Relaxed structures from a DFT study of interstitial F at the coincidence interface of Al3Sc(111) with Ti(0001)

They can include metastable forms and reference structures, such as a clean host or a free molecule. Learned potentials proposed many of the starting structures, and made any amorphous part.

A periodic cell (Al54FSc18Ti48), relaxed in r2SCAN with the first 24 atoms held:
121
Lattice="8.6688 5.0049 0 -8.6688 5.0049 0 -2.8896 1.6683 23.6332" pbc="T T T"
Ti -2.883 1.686 19.965
Ti -1.45 4.169 19.965
Ti -8.686 6.691 19.965
Ti -5.773 6.691 19.965
Ti -2.906 6.691 19.965
Ti 0.006 6.691 19.965
Ti 2.873 6.691 19.965
Ti -4.34 9.174 19.965
Ti 1.44 9.174 19.965
Ti -4.34 4.182 20.167
Ti 1.44 4.182 20.167
Ti -1.45 9.187 20.167
Al -2.848 3.321 22.355
Al -0.052 3.321 22.355
Al -10.119 5.904 22.355
Al -4.34 5.904 22.355
Al 1.44 5.904 22.355
Al -5.738 8.326 22.355
Al -2.941 8.326 22.355
Al 0.041 8.326 22.355
Al 2.838 8.326 22.355
Sc -7.229 5.851 22.47
Sc -1.45 5.851 22.47
Sc 4.329 5.851 22.47
Sc -1.45 2.513 1.134
Al 1.44 2.492 1.108
Al -8.657 5.026 1.109
Al -5.802 5.027 1.108
Al -2.877 5.026 1.111
Al -0.023 5.027 1.11
Al 2.902 5.026 1.111
Al 5.756 5.027 1.11
Sc -4.339 7.518 1.135
Al -1.45 7.496 1.109
Sc 1.44 7.518 1.135
Al 4.33 7.496 1.11
Al -1.45 0.85 3.489
Al -5.787 3.346 3.489
Al -2.888 3.345 3.491
Al -0.008 3.347 3.489
Al 2.889 3.347 3.489
Sc -7.229 5.851 3.463
Al -4.339 5.855 3.489
Sc -1.449 5.851 3.471
Al 1.44 5.858 3.491
Sc 4.33 5.851 3.471
Al -2.9 8.35 3.491
Al -0.001 8.351 3.489
Al -2.889 1.68 5.845
Al -0.009 1.684 5.828
Al -7.227 4.176 5.829
Al -1.446 4.179 5.846
Al 4.328 4.179 5.846
Al -5.778 6.689 5.829
Al -2.898 6.685 5.845
Al -0.002 6.69 5.845
Al 2.884 6.69 5.845
Sc -4.328 4.178 5.85
Sc 1.441 4.194 5.851
Sc -1.458 9.183 5.85
Al -4.333 2.532 8.23
Sc -1.443 2.513 8.21
Al 1.441 2.574 8.161
Al -5.733 4.989 8.161
Al -2.903 5.006 8.229
Al 0.012 5.014 8.229
Al 2.872 5.014 8.228
Al 5.787 5.005 8.229
Sc -4.343 7.517 8.211
Al -1.453 7.537 8.23
Sc 1.442 7.526 8.211
Al -0.051 9.995 8.16
Sc -7.225 5.853 10.294
Sc -1.447 5.852 10.519
Sc 4.332 5.851 10.519
Al -5.738 3.366 10.644
Al -2.95 3.382 10.638
Al 0.033 3.377 10.644
Al 2.85 3.378 10.645
Al -4.33 5.805 10.643
Al 1.442 5.786 10.636
Al 7.214 5.805 10.644
Al -2.836 8.387 10.637
Al -0.048 8.371 10.645
F -7.228 5.849 12.256
Ti -1.513 2.551 12.864
Ti 1.441 7.444 12.862
Ti -4.275 7.555 12.863
Ti -4.332 2.522 13.039
Ti -2.897 5.008 13.04
Ti 0.006 5.017 13.04
Ti 2.876 5.017 13.039
Ti -1.453 7.528 13.04
Ti -2.888 10.013 13.04
Ti -5.693 4.963 13.149
Ti -7.227 7.622 13.147
Ti -0.093 9.97 13.15
Ti -2.869 1.674 15.278
Ti -1.431 4.163 15.277
Ti -8.71 6.708 15.302
Ti -5.746 6.708 15.303
Ti -2.919 6.68 15.276
Ti 0.003 6.711 15.278
Ti 2.878 6.711 15.276
Ti 1.442 9.143 15.302
Ti -4.355 9.168 15.276
Ti -4.295 4.159 15.415
Ti 1.441 4.232 15.414
Ti -1.491 9.164 15.416
Ti -1.455 2.514 17.642
Ti -4.335 7.519 17.642
Ti 1.439 7.511 17.642
Ti -4.34 2.539 17.755
Ti -5.757 4.999 17.755
Ti -2.916 5.002 17.754
Ti 0.018 5.002 17.755
Ti 2.863 5.002 17.753
Ti -7.229 7.55 17.755
Ti -1.451 7.543 17.755
Ti -2.874 10.006 17.755
Ti -0.032 10.004 17.753

A periodic cell (Al54FSc18Ti48), relaxed in r2SCAN with the first 24 atoms held:
121
Lattice="8.6688 5.0049 0 -8.6688 5.0049 0 -2.8896 1.6683 23.6332" pbc="T T T"
Ti -2.883 1.686 19.965
Ti -1.45 4.169 19.965
Ti -8.686 6.691 19.965
Ti -5.773 6.691 19.965
Ti -2.906 6.691 19.965
Ti 0.006 6.691 19.965
Ti 2.873 6.691 19.965
Ti -4.34 9.174 19.965
Ti 1.44 9.174 19.965
Ti -4.34 4.182 20.167
Ti 1.44 4.182 20.167
Ti -1.45 9.187 20.167
Al -2.848 3.321 22.355
Al -0.052 3.321 22.355
Al -10.119 5.904 22.355
Al -4.34 5.904 22.355
Al 1.44 5.904 22.355
Al -5.738 8.326 22.355
Al -2.941 8.326 22.355
Al 0.041 8.326 22.355
Al 2.838 8.326 22.355
Sc -7.229 5.851 22.47
Sc -1.45 5.851 22.47
Sc 4.329 5.851 22.47
Sc -1.45 2.513 1.142
Al 1.44 2.491 1.114
Al -8.657 5.026 1.116
Al -5.802 5.026 1.115
Al -2.878 5.026 1.116
Al -0.023 5.027 1.115
Al 2.902 5.027 1.115
Al 5.758 5.027 1.115
Sc -4.339 7.518 1.141
Al -1.449 7.497 1.114
Sc 1.44 7.518 1.142
Al 4.33 7.497 1.115
Al -1.449 0.848 3.502
Al -5.785 3.347 3.501
Al -2.892 3.347 3.501
Al -0.007 3.347 3.5
Al 2.888 3.346 3.5
Sc -7.228 5.85 3.48
Al -4.339 5.853 3.501
Sc -1.45 5.851 3.48
Al 1.44 5.854 3.499
Sc 4.331 5.851 3.48
Al -2.896 8.352 3.502
Al -0.002 8.352 3.501
Al -2.889 1.682 5.854
Al -0.006 1.682 5.853
Al -7.227 4.178 5.855
Sc -4.338 4.183 5.876
Al -1.448 4.18 5.853
Sc 1.442 4.183 5.864
Al 4.331 4.18 5.853
Al -5.781 6.686 5.853
Al -2.897 6.687 5.854
Al -0.002 6.686 5.853
Al 2.885 6.687 5.853
Sc -1.448 9.188 5.876
Al -4.337 2.537 8.241
Sc -1.448 2.515 8.211
Al 1.442 2.534 8.225
Al -5.764 5.005 8.241
Al -2.91 5.007 8.24
Al 0.013 5.008 8.225
Al 2.872 5.009 8.224
Al 5.795 5.007 8.241
Sc -4.336 7.519 8.211
Al -1.449 7.542 8.241
Sc 1.442 7.521 8.211
Al -0.02 10.011 8.24
Sc -1.443 5.849 10.526
Sc 4.329 5.85 10.525
Sc -7.225 5.855 10.526
Al -5.736 3.37 10.638
Al -2.934 3.376 10.638
Al 0.026 3.364 10.603
Al 2.859 3.365 10.603
Al -4.34 5.801 10.638
Al 1.443 5.819 10.601
Al 7.225 5.802 10.637
Al -2.85 8.381 10.637
Al -0.048 8.375 10.639
Ti -1.46 2.506 12.85
Ti -4.325 7.51 12.849
Ti 1.441 7.534 12.85
Ti -4.321 2.579 13.028
Ti -5.735 4.97 13.03
Ti -2.956 4.997 13.029
Ti -1.464 7.584 13.029
Ti -2.827 10.002 13.027
Ti -0.049 9.976 13.029
Ti -0.227 5.143 13.074
Ti 3.112 5.145 13.074
Ti -7.225 7.265 13.072
F 1.443 4.185 13.252
Ti -7.227 4.192 15.244
Ti -2.884 6.68 15.243
Ti 5.766 6.679 15.243
Ti -1.489 4.14 15.299
Ti -8.727 6.672 15.297
Ti -5.729 6.671 15.299
Ti 0.011 6.74 15.299
Ti 2.871 6.742 15.297
Ti -4.295 9.145 15.297
Ti -4.338 4.184 15.427
Ti 1.441 4.184 15.362
Ti -1.447 9.189 15.427
Ti -1.469 2.501 17.637
Ti -4.321 7.506 17.637
Ti 1.44 7.538 17.637
Ti -4.325 2.539 17.749
Ti -5.77 4.99 17.749
Ti -2.923 5.015 17.749
Ti 0.037 4.991 17.744
Ti 2.845 4.991 17.742
Ti -1.465 7.543 17.749
Ti -7.23 7.566 17.743
Ti -2.866 10.019 17.75
Ti -0.018 9.995 17.748

A periodic cell (Al54FSc18Ti48), relaxed in r2SCAN with the first 24 atoms held:
121
Lattice="8.6688 5.0049 0 -8.6688 5.0049 0 -2.8896 1.6683 23.6332" pbc="T T T"
Ti -2.883 1.686 19.965
Ti -1.45 4.169 19.965
Ti -8.686 6.691 19.965
Ti -5.773 6.691 19.965
Ti -2.906 6.691 19.965
Ti 0.006 6.691 19.965
Ti 2.873 6.691 19.965
Ti -4.34 9.174 19.965
Ti 1.44 9.174 19.965
Ti -4.34 4.182 20.167
Ti 1.44 4.182 20.167
Ti -1.45 9.187 20.167
Al -2.848 3.321 22.355
Al -0.052 3.321 22.355
Al -10.119 5.904 22.355
Al -4.34 5.904 22.355
Al 1.44 5.904 22.355
Al -5.738 8.326 22.355
Al -2.941 8.326 22.355
Al 0.041 8.326 22.355
Al 2.838 8.326 22.355
Sc -7.229 5.851 22.47
Sc -1.45 5.851 22.47
Sc 4.329 5.851 22.47
Sc -1.449 2.504 1.141
Al 1.44 2.484 1.113
Al -8.656 5.017 1.114
Al -5.802 5.018 1.113
Al -2.877 5.017 1.115
Al -0.023 5.018 1.114
Al 2.903 5.018 1.113
Al 5.757 5.018 1.113
Sc -4.339 7.509 1.137
Al -1.449 7.487 1.111
Sc 1.441 7.509 1.137
Al 4.33 7.488 1.112
Al -2.889 3.328 3.5
Al -0.008 3.329 3.5
Al 2.888 3.33 3.495
Sc -7.229 5.834 3.473
Al -4.338 5.837 3.495
Sc -1.449 5.831 3.476
Al 1.441 5.837 3.495
Sc 4.332 5.834 3.473
Al 7.22 5.839 3.498
Al -2.896 8.334 3.493
Al 0 8.334 3.493
Al 2.884 8.335 3.495
Al 4.332 4.155 5.84
Al -5.784 6.662 5.844
Al -2.894 6.659 5.845
Al -0.001 6.658 5.845
Al 2.889 6.662 5.844
Al 1.443 9.161 5.84
Al -0.01 1.659 5.852
Al -1.448 4.149 5.857
Sc -4.342 4.163 5.865
Sc 1.447 4.163 5.865
Al 5.784 6.664 5.852
Sc -1.447 9.153 5.86
Al -4.342 2.506 8.218
Al 1.449 2.506 8.217
Al -5.767 4.977 8.237
Al -2.914 4.978 8.228
Al 0.021 4.978 8.228
Al 2.874 4.978 8.237
Al 5.785 4.966 8.203
Sc -4.337 7.486 8.193
Al -1.447 7.505 8.238
Sc 1.444 7.486 8.193
Al -0.009 9.971 8.203
Sc -1.447 2.479 8.256
Sc -7.259 5.826 10.507
Sc -1.446 5.79 10.52
Sc 4.368 5.826 10.507
Al -1.447 10.597 10.511
Al -5.767 3.354 10.624
Al -3.027 3.39 10.586
Al 0.134 3.39 10.585
Al 2.875 3.354 10.624
Al -4.369 5.786 10.641
Al 1.476 5.786 10.64
Al -2.854 8.295 10.634
Al -0.038 8.295 10.634
Ti -1.446 2.309 12.433
Ti -4.338 7.499 12.841
Ti 1.445 7.5 12.84
Ti -8.694 5.026 13.004
Ti -5.758 4.984 13.033
Ti -2.962 4.989 13.029
Ti 0.07 4.991 13.03
Ti 2.867 4.985 13.033
Ti -7.175 7.476 12.975
Ti 4.283 7.477 12.976
Ti -2.868 10.031 13.005
Ti -1.446 7.461 13.066
F -1.444 3.831 13.678
Ti -8.623 6.682 15.305
Ti -5.776 6.722 15.261
Ti -2.981 6.701 15.28
Ti 0.084 6.701 15.282
Ti 2.879 6.722 15.26
Ti 5.726 6.681 15.307
Ti -4.317 9.179 15.252
Ti 1.422 9.179 15.251
Ti -4.353 4.187 15.424
Ti 1.459 4.187 15.424
Ti -1.448 9.225 15.357
Ti -1.452 4.427 15.582
Ti -1.449 2.502 17.561
Ti -4.356 7.543 17.637
Ti 1.458 7.543 17.636
Ti -5.781 5.007 17.732
Ti 2.883 5.008 17.73
Ti -1.45 7.516 17.712
Ti -2.867 9.998 17.732
Ti -0.031 9.998 17.731
Ti -4.332 2.546 17.751
Ti -2.981 5.023 17.799
Ti 0.082 5.022 17.8
Ti -7.237 7.551 17.752

A periodic cell (Al54FSc18Ti48), relaxed in r2SCAN with the first 24 atoms held:
121
Lattice="8.6688 5.0049 0 -8.6688 5.0049 0 -2.8896 1.6683 23.6332" pbc="T T T"
Ti -2.883 1.686 19.965
Ti -1.45 4.169 19.965
Ti -8.686 6.691 19.965
Ti -5.773 6.691 19.965
Ti -2.906 6.691 19.965
Ti 0.006 6.691 19.965
Ti 2.873 6.691 19.965
Ti -4.34 9.174 19.965
Ti 1.44 9.174 19.965
Ti -4.34 4.182 20.167
Ti 1.44 4.182 20.167
Ti -1.45 9.187 20.167
Al -2.848 3.321 22.355
Al -0.052 3.321 22.355
Al -10.119 5.904 22.355
Al -4.34 5.904 22.355
Al 1.44 5.904 22.355
Al -5.738 8.326 22.355
Al -2.941 8.326 22.355
Al 0.041 8.326 22.355
Al 2.838 8.326 22.355
Sc -7.229 5.851 22.47
Sc -1.45 5.851 22.47
Sc 4.329 5.851 22.47
Sc -1.454 2.516 1.141
Al 1.436 2.494 1.113
Al -8.661 5.028 1.115
Al -5.806 5.029 1.113
Al -2.881 5.029 1.115
Al -0.026 5.029 1.113
Al 2.898 5.029 1.114
Al 5.753 5.029 1.114
Sc -4.344 7.521 1.14
Al -1.454 7.499 1.113
Sc 1.436 7.521 1.14
Al 4.325 7.499 1.114
Al -1.458 0.853 3.499
Al -5.795 3.351 3.5
Al -2.9 3.352 3.498
Al -0.015 3.352 3.5
Al 2.879 3.351 3.498
Sc -7.237 5.856 3.475
Al -4.347 5.859 3.499
Sc -1.457 5.854 3.476
Al 1.433 5.86 3.498
Sc 4.322 5.855 3.476
Al -2.905 8.355 3.499
Al -0.01 8.357 3.498
Al -7.239 4.187 5.848
Al 4.317 4.181 5.844
Al -5.793 6.693 5.847
Al -2.908 6.692 5.85
Al -0.01 6.698 5.843
Al 2.873 6.695 5.849
Al -2.902 1.689 5.852
Al -0.019 1.69 5.851
Sc -4.351 4.191 5.871
Al -1.46 4.185 5.852
Sc 1.432 4.191 5.868
Sc -1.459 9.192 5.869
Al -4.354 2.548 8.235
Sc -1.459 2.521 8.22
Al 1.429 2.541 8.229
Al -5.779 5.015 8.227
Al -2.927 5.016 8.233
Al -0.013 5.04 8.208
Al 2.847 5.015 8.233
Al 5.751 5.014 8.208
Sc -4.36 7.523 8.21
Sc 1.429 7.539 8.21
Al -1.466 7.558 8.235
Al -0.03 10.02 8.229
Al 0.037 3.514 10.528
Al 7.097 5.735 10.527
Sc -7.224 5.849 10.496
Sc -1.471 5.878 10.508
Sc 4.296 5.859 10.508
Al -5.747 3.396 10.644
Al -2.963 3.389 10.641
Al 2.814 3.394 10.648
Al -4.362 5.796 10.643
Al 1.431 5.838 10.628
Al -2.885 8.37 10.63
Al -0.079 8.393 10.648
F -8.289 6.463 12.233
Ti -1.443 2.51 12.778
Ti -4.338 7.52 12.819
Ti 1.44 7.517 12.82
Ti -4.317 2.548 13.032
Ti -2.912 4.982 13.031
Ti 0.054 4.983 13.004
Ti 2.906 5.063 13.042
Ti -1.48 7.48 13.045
Ti -2.835 9.988 13.004
Ti -5.661 4.946 13.068
Ti -7.067 7.725 13.132
Ti -0.101 9.779 13.132
Ti -2.835 1.676 15.221
Ti -1.416 4.131 15.219
Ti 0.03 6.711 15.235
Ti -4.343 9.143 15.232
Ti -5.742 6.681 15.293
Ti -2.915 6.667 15.278
Ti 2.891 6.712 15.278
Ti 1.465 9.15 15.291
Ti -4.307 4.165 15.414
Ti 1.46 4.22 15.435
Ti -8.663 6.68 15.42
Ti -1.471 9.155 15.436
Ti -1.453 2.513 17.62
Ti -4.324 7.52 17.627
Ti 1.445 7.501 17.629
Ti -5.754 4.997 17.742
Ti 0.016 4.995 17.742
Ti -2.867 10.011 17.742
Ti -4.334 2.538 17.755
Ti -2.912 4.998 17.753
Ti 2.873 5 17.757
Ti -7.22 7.541 17.756
Ti -1.444 7.538 17.758
Ti -0.018 10.001 17.755

A periodic cell (Al54FSc18Ti48), relaxed in r2SCAN with the first 24 atoms held:
121
Lattice="8.6688 5.0049 0 -8.6688 5.0049 0 -2.8896 1.6683 23.6332" pbc="T T T"
Ti -2.883 1.686 19.965
Ti -1.45 4.169 19.965
Ti -8.686 6.691 19.965
Ti -5.773 6.691 19.965
Ti -2.906 6.691 19.965
Ti 0.006 6.691 19.965
Ti 2.873 6.691 19.965
Ti -4.34 9.174 19.965
Ti 1.44 9.174 19.965
Ti -4.34 4.182 20.167
Ti 1.44 4.182 20.167
Ti -1.45 9.187 20.167
Al -2.848 3.321 22.355
Al -0.052 3.321 22.355
Al -10.119 5.904 22.355
Al -4.34 5.904 22.355
Al 1.44 5.904 22.355
Al -5.738 8.326 22.355
Al -2.941 8.326 22.355
Al 0.041 8.326 22.355
Al 2.838 8.326 22.355
Sc -7.229 5.851 22.47
Sc -1.45 5.851 22.47
Sc 4.329 5.851 22.47
Sc -1.452 2.514 1.134
Al 1.439 2.493 1.111
Al -8.659 5.026 1.112
Al -5.805 5.028 1.109
Al -2.878 5.028 1.109
Al -0.024 5.027 1.109
Al 2.899 5.026 1.111
Al 5.755 5.027 1.109
Sc -4.341 7.519 1.136
Al -1.451 7.497 1.109
Sc 1.438 7.518 1.137
Al 4.327 7.495 1.108
Al -1.453 0.849 3.488
Al -5.792 3.347 3.491
Al -2.895 3.347 3.486
Al -0.01 3.347 3.489
Al 2.884 3.346 3.494
Sc 4.324 5.85 3.466
Sc -7.232 5.851 3.471
Al -4.343 5.856 3.491
Sc -1.453 5.853 3.466
Al 1.434 5.852 3.49
Al -2.899 8.356 3.491
Al -0.004 8.352 3.494
Al -2.898 1.68 5.825
Al -0.007 1.681 5.833
Al -7.235 4.183 5.847
Sc -4.346 4.186 5.846
Al -1.452 4.184 5.826
Al 4.324 4.183 5.845
Al -5.788 6.689 5.847
Al -2.906 6.699 5.831
Al -0.01 6.688 5.845
Al 2.866 6.688 5.83
Sc 1.433 4.181 5.862
Sc -1.452 9.193 5.863
Sc -1.44 2.508 8.164
Al 1.43 2.535 8.236
Al -5.767 5.006 8.234
Al 0.013 5.013 8.222
Al 2.85 5.003 8.22
Al 5.787 5.001 8.222
Al -2.883 5.053 8.159
Sc -4.35 7.526 8.211
Sc 1.429 7.525 8.211
Al 4.303 7.488 8.154
Al -1.456 7.555 8.22
Al -0.026 10.02 8.236
Al -2.972 3.381 10.275
Sc 4.286 5.826 10.492
Sc -7.231 5.853 10.522
Sc -1.451 5.9 10.495
Al -5.74 3.378 10.62
Al 2.815 3.374 10.642
Al -4.346 5.798 10.617
Al 1.419 5.801 10.636
Al -2.857 8.397 10.636
Al -0.062 8.399 10.642
Al 0.001 3.376 10.674
Al 7.198 5.835 10.675
F -2.896 3.368 12.113
Ti -4.328 7.505 12.841
Ti 1.459 7.517 12.843
Ti 2.868 5.004 13.032
Ti -1.445 7.542 13.032
Ti -1.351 2.458 13.086
Ti -8.652 5.008 13.052
Ti -5.791 5.022 13.058
Ti 0.028 5.036 13.052
Ti -7.209 7.508 13.053
Ti -2.895 9.989 13.05
Ti -2.864 5.094 13.183
Ti 4.283 7.459 13.166
Ti -2.878 1.668 15.336
Ti -1.422 4.176 15.338
Ti -8.624 6.66 15.336
Ti -5.731 6.701 15.275
Ti 0.002 6.709 15.268
Ti 2.819 6.666 15.307
Ti -2.908 6.761 15.311
Ti 1.454 9.138 15.276
Ti -4.354 9.172 15.267
Ti -4.333 4.181 15.375
Ti 1.437 4.167 15.374
Ti -1.434 9.205 15.372
Ti -4.341 7.523 17.648
Ti 1.435 7.515 17.647
Ti -1.441 2.508 17.672
Ti -5.761 5.002 17.746
Ti 0.031 5.004 17.749
Ti 2.867 4.998 17.748
Ti -1.443 7.545 17.749
Ti -2.867 9.994 17.748
Ti -4.342 2.546 17.758
Ti -2.923 5 17.759
Ti -7.22 7.55 17.755
Ti -0.028 9.997 17.755

A periodic cell (Al54FSc18Ti48), relaxed in r2SCAN with the first 24 atoms held:
121
Lattice="8.6688 5.0049 0 -8.6688 5.0049 0 -2.8896 1.6683 23.6332" pbc="T T T"
Ti -2.883 1.686 19.965
Ti -1.45 4.169 19.965
Ti -8.686 6.691 19.965
Ti -5.773 6.691 19.965
Ti -2.906 6.691 19.965
Ti 0.006 6.691 19.965
Ti 2.873 6.691 19.965
Ti -4.34 9.174 19.965
Ti 1.44 9.174 19.965
Ti -4.34 4.182 20.167
Ti 1.44 4.182 20.167
Ti -1.45 9.187 20.167
Al -2.848 3.321 22.355
Al -0.052 3.321 22.355
Al -10.119 5.904 22.355
Al -4.34 5.904 22.355
Al 1.44 5.904 22.355
Al -5.738 8.326 22.355
Al -2.941 8.326 22.355
Al 0.041 8.326 22.355
Al 2.838 8.326 22.355
Sc -7.229 5.851 22.47
Sc -1.45 5.851 22.47
Sc 4.329 5.851 22.47
Sc -1.449 2.51 1.139
Al 1.44 2.489 1.111
Al -8.657 5.022 1.111
Al -5.801 5.023 1.11
Al -2.875 5.023 1.114
Al -0.024 5.026 1.113
Al 2.903 5.026 1.113
Al 5.755 5.024 1.113
Sc -4.34 7.515 1.14
Al -1.45 7.495 1.115
Sc 1.44 7.516 1.141
Al 4.331 7.496 1.115
Al -1.451 0.838 3.493
Al -5.786 3.341 3.503
Al -2.888 3.339 3.501
Al -0.007 3.341 3.496
Al 2.889 3.34 3.496
Sc -7.228 5.84 3.462
Al -4.337 5.842 3.493
Sc -1.448 5.845 3.48
Sc 4.329 5.845 3.481
Al 1.441 5.851 3.497
Al -2.898 8.345 3.502
Al -0.001 8.345 3.503
Al -0.015 1.672 5.819
Al -5.771 6.677 5.819
Al -2.89 1.675 5.851
Al -7.227 4.178 5.854
Sc -4.331 4.173 5.874
Al -1.445 4.181 5.86
Sc 1.442 4.189 5.855
Al 4.329 4.181 5.86
Al -2.896 6.68 5.851
Al 0.001 6.684 5.858
Al 2.882 6.685 5.858
Sc -1.455 9.179 5.874
Al 1.441 2.431 8.057
Al -4.341 2.521 8.233
Sc -1.457 2.503 8.208
Al -5.747 4.989 8.228
Al -2.906 5.007 8.245
Al 5.791 5.006 8.246
Sc -4.327 7.508 8.208
Al -1.444 7.526 8.233
Sc 1.442 7.502 8.236
Al -0.036 9.994 8.227
Al 0.022 4.97 8.273
Al 2.864 4.971 8.271
Sc -7.226 5.752 10.488
Sc -1.46 5.903 10.54
Sc 4.346 5.903 10.54
Al -1.437 0.838 10.679
Al -5.739 3.371 10.662
Al -3.013 3.407 10.675
Al -0.304 3.442 10.687
Al 3.189 3.443 10.688
Al -4.347 5.844 10.679
Al 1.442 5.816 10.698
Al -2.772 8.412 10.675
Al -0.046 8.376 10.662
F 1.443 2.816 10.837
Ti 1.442 7.542 12.875
Ti -1.51 2.522 12.95
Ti -8.677 5.032 13.036
Ti -5.777 5.031 13.036
Ti -4.276 7.528 12.951
Ti -4.363 2.531 13.066
Ti -2.887 5.02 13.054
Ti -0.014 5.021 13.093
Ti 2.898 5.02 13.093
Ti -7.228 7.524 13.06
Ti -1.422 7.536 13.066
Ti -2.899 10.025 13.054
Ti -2.895 1.685 15.301
Ti -1.465 4.17 15.312
Ti -8.692 6.705 15.283
Ti -5.764 6.705 15.283
Ti -2.892 6.691 15.299
Ti 0.03 6.714 15.297
Ti 2.851 6.714 15.295
Ti -4.32 9.175 15.313
Ti 1.442 9.17 15.27
Ti -4.336 4.201 15.366
Ti 1.442 4.169 15.363
Ti -1.449 9.206 15.366
Ti -4.339 2.545 17.747
Ti -1.449 2.511 17.654
Ti -5.761 5.002 17.744
Ti -4.34 7.516 17.655
Ti 1.44 7.526 17.653
Ti -1.451 7.551 17.748
Ti -0.027 10.008 17.743
Ti -2.923 5.003 17.751
Ti 0.023 5.004 17.752
Ti 2.857 5.005 17.751
Ti -7.229 7.552 17.754
Ti -2.865 10.008 17.753

A slab (Al54FSc18Ti48, net moment 11.6 μB), relaxed in r2SCAN with the first 24 atoms held:
121
Lattice="8.6688 5.0049 0 -8.6688 5.0049 0 0 0 34.34" pbc="T T F"
Ti -2.883 1.686 13.433
Ti -0.016 1.686 13.433
Ti 2.897 1.686 13.433
Ti -1.449 4.169 13.433
Ti 4.33 4.169 13.433
Ti -2.906 6.691 13.433
Ti 0.007 6.691 13.433
Ti 2.873 6.691 13.433
Ti 1.44 9.174 13.433
Ti -4.339 4.182 13.634
Ti 1.44 4.182 13.634
Ti 7.22 4.182 13.634
Al -1.449 0.899 15.823
Al -2.848 3.321 15.823
Al -0.051 3.321 15.823
Al 2.932 3.321 15.823
Al 5.728 3.321 15.823
Al -4.339 5.904 15.823
Al 1.44 5.904 15.823
Al 0.042 8.326 15.823
Al 2.839 8.326 15.823
Sc 1.44 0.845 15.938
Sc -1.449 5.85 15.938
Sc 4.33 5.85 15.938
F 1.441 0.844 5.233
Ti 1.442 2.525 6.463
Ti -5.773 5.009 6.463
Ti -2.911 5.034 6.542
Ti -0.012 4.989 6.541
Ti 2.894 4.989 6.542
Ti 5.793 5.034 6.541
Ti 8.655 5.008 6.462
Ti -1.422 7.523 6.542
Ti 4.305 7.522 6.541
Ti -1.509 2.546 6.556
Ti 4.391 2.546 6.554
Ti 1.441 7.449 6.555
Ti 0.007 1.672 8.682
Ti 2.876 1.673 8.683
Ti -7.228 4.193 8.683
Ti -2.91 1.682 8.758
Ti -4.353 4.19 8.761
Ti -1.459 4.192 8.759
Ti 1.44 4.164 8.762
Ti 4.341 4.191 8.758
Ti 7.235 4.19 8.761
Ti -2.878 6.687 8.758
Ti -0.009 6.668 8.758
Ti 2.89 6.668 8.758
Ti -1.438 2.506 11.137
Ti 4.32 2.506 11.136
Ti 1.441 7.528 11.136
Ti -4.335 2.549 11.219
Ti 1.441 2.544 11.199
Ti -5.755 4.998 11.199
Ti -2.924 4.993 11.219
Ti 0.03 4.998 11.219
Ti 2.853 4.998 11.219
Ti 5.806 4.993 11.219
Ti 8.637 4.998 11.198
Ti -1.451 7.554 11.219
Al -2.877 1.691 18.222
Al -0.021 1.691 18.223
Al 2.901 1.691 18.222
Sc -4.34 4.183 18.25
Al -1.451 4.161 18.221
Sc 1.439 4.183 18.25
Al 4.329 4.161 18.22
Sc 7.219 4.183 18.25
Al -2.911 6.695 18.223
Al 0.012 6.696 18.222
Al 2.868 6.695 18.224
Al 1.44 9.166 18.221
Al -0.01 0.013 20.619
Al -4.341 2.522 20.618
Sc -1.451 2.518 20.588
Al 1.438 2.522 20.618
Sc 4.328 2.518 20.588
Al -5.784 5.019 20.618
Al -2.9 5.018 20.619
Al -0.004 5.019 20.619
Al 2.879 5.018 20.619
Al 5.775 5.019 20.619
Al -1.451 7.527 20.619
Sc 1.438 7.523 20.589
Al -1.453 0.852 22.979
Sc 1.436 0.853 22.981
Al -5.787 3.355 22.979
Al -2.897 3.355 22.979
Al -0.008 3.355 22.978
Al 2.882 3.355 22.979
Al 5.771 3.355 22.978
Al -4.343 5.857 22.98
Sc -1.453 5.858 22.981
Al 1.436 5.857 22.98
Sc 4.326 5.858 22.981
Al -0.008 8.36 22.979
Sc -4.346 4.192 25.322
Sc 1.433 4.192 25.323
Sc 7.213 4.192 25.322
Al 0.014 1.676 25.378
Al 2.854 1.674 25.378
Al -7.235 4.223 25.375
Al -1.455 4.223 25.376
Al 4.324 4.223 25.375
Al -2.876 6.681 25.378
Al -0.035 6.679 25.379
Al 2.903 6.68 25.378
Al 5.744 6.679 25.379
Sc -1.457 2.529 27.662
Sc 4.322 2.53 27.661
Sc 1.432 7.535 27.662
Al 0.015 0.042 27.832
Al 1.433 2.498 27.834
Al -5.819 5.047 27.829
Al -2.875 5.047 27.834
Al -0.04 5.047 27.829
Al 2.904 5.047 27.833
Al 5.739 5.047 27.829
Al -1.457 7.503 27.834
Al 4.322 7.504 27.835
